Relaxed structures: Im-3m V(110) on R-3m Bi(0001)

11 cells of V(110) on 4 of Bi(0001), with [1-15] along [10-10]; the film is strained by +4.7% and −1.9% in the plane and −2.2% along its normal. The learned potential PET-MAD placed the film on the substrate, for up to three pairs of terminations. DFT then relaxed up to 6 Å on each side of the interface, with the rest of the substrate held and the rest of the film rigid, and the same atoms of each slab alone.

The interface (Bi24V66), relaxed in r2SCAN+rVV10:
90
Lattice="0 7.8353 0 -9.0474 0 0 0 0 35.84" pbc="T T F"
Bi -4.53 2.616 6.826
Bi -0.006 2.616 6.826
Bi -6.792 6.534 6.826
Bi -2.268 6.534 6.826
Bi -4.531 0.007 8.427
Bi -0.007 0.007 8.427
Bi -6.793 3.924 8.427
Bi -2.269 3.924 8.427
Bi -6.788 1.305 10.974
Bi -2.265 1.305 10.974
Bi -4.527 5.223 10.974
Bi -0.003 5.223 10.974
Bi -4.526 2.626 12.605
Bi -6.806 6.542 12.617
Bi -9.033 2.625 12.656
Bi -2.267 6.552 12.651
Bi -2.246 3.88 14.714
Bi -4.555 7.785 14.752
Bi -6.673 3.856 14.892
Bi -0.131 7.721 15.012
Bi -9.008 4.987 16.549
Bi -4.373 5.31 16.545
Bi -6.819 1.272 16.552
Bi -2.425 1.331 16.555
V -4.536 7.646 18.799
V -0.429 1.178 18.877
V -5.367 2.654 18.903
V -7.815 3.326 18.876
V -1.291 4.027 18.922
V -6.229 5.455 18.926
V -2.109 6.89 18.88
V -8.683 6.252 19.028
V -7.029 0.469 19.124
V -2.945 1.911 19.139
V -3.709 4.794 19.127
V -2.502 0.466 20.921
V -4.976 1.195 20.902
V -7.444 1.934 20.923
V -0.852 2.627 20.874
V -5.807 4.041 20.886
V -8.27 4.753 20.892
V -1.683 5.481 20.915
V -4.15 6.224 20.911
V -6.622 6.859 20.943
V -0.042 7.633 20.936
V -3.332 3.355 21.024
V -7.022 0.483 23.011
V -0.448 1.209 22.999
V -2.921 1.9 23.011
V -5.402 2.625 23.02
V -7.861 3.334 22.981
V -1.261 4.037 23.011
V -3.742 4.768 23.023
V -6.223 5.463 22.991
V -8.689 6.181 23.018
V -2.098 6.911 22.999
V -4.568 7.595 22.999
V -2.505 0.477 25.014
V -4.972 1.189 25.014
V -7.439 1.901 25.014
V -0.86 2.614 25.014
V -3.327 3.326 25.014
V -5.794 4.038 25.014
V -8.262 4.751 25.014
V -1.682 5.463 25.014
V -4.149 6.175 25.014
V -6.617 6.888 25.014
V -0.037 7.6 25.014
V -7.024 0.469 27.11
V -0.444 1.181 27.11
V -2.912 1.894 27.11
V -5.379 2.606 27.11
V -7.847 3.318 27.11
V -1.267 4.031 27.11
V -3.734 4.743 27.11
V -6.202 5.455 27.11
V -8.669 6.168 27.11
V -2.089 6.88 27.11
V -4.557 7.592 27.11
V -2.497 0.464 29.033
V -4.964 1.176 29.033
V -7.432 1.888 29.033
V -0.852 2.6 29.033
V -3.319 3.313 29.033
V -5.787 4.025 29.033
V -8.254 4.737 29.033
V -1.674 5.45 29.033
V -4.142 6.162 29.033
V -6.609 6.874 29.033
V -0.029 7.586 29.033

The strained slab of Im-3m V(110) alone (V66), relaxed in r2SCAN+rVV10:
66
Lattice="0 7.8353 0 -9.0474 0 0 0 0 24" pbc="T T F"
V -7.032 0.475 6.999
V -0.452 1.188 6.999
V -2.92 1.9 6.999
V -5.387 2.612 6.999
V -7.855 3.324 6.999
V -1.275 4.037 6.999
V -3.742 4.749 6.999
V -6.21 5.461 6.999
V -8.677 6.174 6.999
V -2.097 6.886 6.999
V -4.565 7.598 6.999
V -2.51 0.478 8.932
V -4.977 1.191 8.932
V -7.445 1.903 8.932
V -0.865 2.615 8.932
V -3.332 3.328 8.932
V -5.8 4.04 8.932
V -8.267 4.752 8.932
V -1.688 5.464 8.932
V -4.155 6.177 8.932
V -6.622 6.889 8.932
V -0.043 7.601 8.932
V -7.036 0.482 11.025
V -0.456 1.195 11.025
V -2.923 1.907 11.025
V -5.391 2.619 11.025
V -7.858 3.331 11.025
V -1.278 4.044 11.025
V -3.746 4.756 11.025
V -6.213 5.468 11.025
V -8.681 6.181 11.025
V -2.101 6.893 11.025
V -4.568 7.605 11.025
V -2.512 0.481 13.019
V -4.979 1.193 13.019
V -7.447 1.905 13.019
V -0.867 2.618 13.019
V -3.334 3.33 13.019
V -5.801 4.042 13.019
V -8.269 4.755 13.019
V -1.689 5.467 13.019
V -4.157 6.179 13.019
V -6.624 6.891 13.019
V -0.044 7.604 13.019
V -7.031 0.473 15.116
V -0.452 1.185 15.116
V -2.919 1.898 15.116
V -5.386 2.61 15.116
V -7.854 3.322 15.116
V -1.274 4.035 15.116
V -3.742 4.747 15.116
V -6.209 5.459 15.116
V -8.676 6.171 15.116
V -2.096 6.884 15.116
V -4.564 7.596 15.116
V -2.504 0.467 17.038
V -4.971 1.18 17.038
V -7.439 1.892 17.038
V -0.859 2.604 17.038
V -3.326 3.317 17.038
V -5.794 4.029 17.038
V -8.261 4.741 17.038
V -1.681 5.454 17.038
V -4.149 6.166 17.038
V -6.616 6.878 17.038
V -0.036 7.59 17.038
